Relaxed point defects in Cu3SbS3 (Pnma)

Each is one defect in a periodic cell, named by the atoms that it adds and removes. Nearby atoms may have rearranged, and its site needn't be the most stable one. Unless it was free, the lattice is the bulk crystal's, which may come from another functional.

One interstitial H atom (Cu24HS24Sb8, charge +1), loosely relaxed in r2SCAN:
57
Lattice="7.5957 0 6.6862 -7.5957 0 6.6862 0 -10.0308 6.6862" pbc="T T T"
Cu -0.68 -0.368 1.532
Sb 1.875 -2.539 3.997
S -1.261 -4.307 4.443
S -1.225 -0.699 4.419
Cu 0.658 -5.356 5.049
S 2.57 -4.327 5.584
S 2.529 -0.712 5.611
S -4.992 -0.625 5.571
S 0.063 -7.491 5.656
Sb -1.871 -2.484 6.067
H -2.374 -6.168 6.874
Cu -5.299 -2.412 7.068
Cu 2.315 -2.567 7.153
Sb 1.886 -7.53 7.35
S 0.015 -2.487 7.666
S -2.509 -5.568 8.119
Cu -0.64 -0.379 8.191
Cu -4.516 -4.522 8.278
Cu 3.141 -0.399 8.332
Cu -4.453 -0.328 8.424
Cu 3.164 -4.614 8.518
Cu -0.588 -4.488 8.607
S 1.217 -9.332 8.942
S 1.284 -5.719 8.975
S 3.799 -2.481 9.04
S -3.863 -2.445 9.033
Sb -1.891 -7.714 9.538
Cu 6.114 -2.506 9.566
Cu -1.59 -2.415 9.565
Cu -6.113 -7.456 10.41
Cu 1.445 -7.522 10.506
Sb 1.966 -2.504 10.716
S 3.813 -7.591 10.964
S -3.836 -7.47 11.021
S -1.205 -0.677 11.042
S -1.213 -4.339 11.087
Cu 4.354 -9.852 11.338
Cu 4.467 -5.479 11.421
Cu -3.077 -9.552 11.491
Cu -3.096 -5.406 11.709
Cu 0.683 -5.374 11.849
Cu 0.644 -9.636 11.86
S 2.629 -4.369 12.328
S 0.03 -7.51 12.405
Cu 5.448 -7.974 12.558
Sb -1.877 -2.48 12.674
Cu -2.284 -7.518 12.924
Sb 1.907 -7.5 14.039
S -0.002 -2.462 14.317
S -2.542 -9.32 14.414
S 5.035 -9.272 14.427
S -2.563 -5.647 14.39
Cu -0.654 -4.585 14.837
S 1.263 -9.34 15.621
S 1.233 -5.639 15.594
Sb -1.892 -7.478 15.993
Cu 0.706 -9.611 18.364

One interstitial H atom (Cu24HS24Sb8, charge -1), loosely relaxed in r2SCAN:
57
Lattice="7.5957 0 6.6862 -7.5957 0 6.6862 0 -10.0308 6.6862" pbc="T T T"
Cu -0.636 -0.384 1.739
Sb 1.911 -2.491 3.964
S -1.265 -4.288 4.411
S -1.224 -0.669 4.361
Cu 0.659 -5.438 4.883
S 2.531 -4.325 5.527
S -5.062 -0.695 5.521
S -0.007 -7.517 5.638
S 2.59 -0.703 5.589
Sb -1.868 -2.45 6.023
Cu -5.227 -2.503 7.073
Cu 2.322 -2.518 7.1
Sb 1.918 -7.545 7.283
S 0.018 -2.59 7.641
S -2.529 -5.679 7.862
Cu -0.621 -0.473 8.128
Cu -0.62 -4.638 8.435
Cu 3.196 -4.613 8.358
Cu -4.437 -0.394 8.41
Cu 3.132 -0.376 8.424
Cu -4.461 -4.638 8.488
H 3.545 -7.518 8.736
S 1.325 -5.738 8.916
S 1.295 -9.311 8.957
S -3.812 -2.511 9.013
S 3.786 -2.498 9.007
Sb -1.904 -7.53 9.421
Cu 6.108 -2.565 9.525
Cu -1.505 -2.491 9.557
Cu -6.067 -7.539 10.395
Cu 1.443 -7.516 10.511
Sb 1.909 -2.517 10.631
S -3.792 -7.527 10.994
S -1.221 -4.354 11.071
S -1.276 -0.705 11.064
Cu 4.474 -9.567 11.461
S 3.632 -7.512 11.456
Cu 4.485 -5.452 11.49
Cu 0.661 -9.669 11.846
Cu -3.081 -9.563 11.774
Cu -3.086 -5.49 11.796
Cu 0.66 -5.389 11.862
S 2.59 -4.309 12.242
S 0.087 -7.53 12.457
Sb -1.859 -2.538 12.7
Cu 5.378 -7.516 13.021
Cu -2.133 -7.535 13.128
S -2.513 -9.543 14.196
Sb 1.905 -7.52 14.156
S -2.482 -5.522 14.193
S 0.039 -2.418 14.298
S 5.071 -9.36 14.521
Cu -0.584 -4.537 14.743
S 1.193 -9.407 15.657
S 1.186 -5.627 15.673
Sb -2.409 -7.535 16.003
Cu 0.651 -9.612 18.35

One interstitial H atom (Cu24HS24Sb8, atomic moments summing to 0.6 μB), loosely relaxed in r2SCAN:
57
Lattice="7.5957 0 6.6862 -7.5957 0 6.6862 0 -10.0308 6.6862" pbc="T T T"
Cu -0.789 -0.56 1.86
Sb 1.915 -2.333 3.884
S -1.248 -0.687 4.445
S -1.222 -4.378 4.512
Cu 0.703 -5.458 5.21
S 2.54 -4.185 5.453
S 2.546 -0.64 5.639
S 0.039 -7.583 5.718
S -5.039 -0.662 5.655
Sb -1.902 -2.509 6.078
Sb 2.146 -6.807 7.059
Cu -5.368 -2.572 7.11
Cu 2.322 -2.519 7.12
S 0.001 -2.515 7.695
S -2.561 -5.696 7.768
H 0.999 -8.791 7.881
Cu -0.697 -0.392 8.144
Cu -0.688 -4.609 8.347
Cu -4.511 -0.395 8.263
Cu 3.112 -0.389 8.445
Cu -4.451 -4.612 8.493
Cu 3.165 -4.642 8.514
S 1.18 -9.468 9.037
S -3.806 -2.482 8.98
S 1.211 -5.65 9.082
S 3.735 -2.504 9.076
Sb -1.906 -7.531 9.356
Cu -1.51 -2.465 9.577
Cu 5.987 -2.627 9.712
Cu 1.385 -7.581 10.402
Cu -6.125 -7.533 10.47
Sb 1.886 -2.486 10.754
S -3.781 -7.517 10.995
S 3.75 -7.522 11.043
S -1.256 -4.308 11.118
S -1.273 -0.7 11.144
Cu -3.19 -5.358 11.497
Cu -3.138 -9.627 11.631
Cu 4.466 -9.59 11.604
Cu 0.661 -5.426 11.722
Cu 4.487 -5.477 11.752
Cu 0.612 -9.61 12.008
S 2.55 -4.352 12.29
S -0.042 -7.489 12.403
Sb -1.91 -2.518 12.756
Cu -2.368 -7.447 12.934
Cu 5.37 -7.568 12.979
Sb 1.862 -7.553 14.014
S -2.587 -9.307 14.421
S -0.054 -2.553 14.39
S 5.039 -9.379 14.49
S -2.524 -5.703 14.558
Cu -0.645 -4.622 15.077
S 1.196 -9.366 15.641
S 1.26 -5.724 15.646
Sb -1.955 -7.593 16.144
Cu 0.661 -9.667 18.4
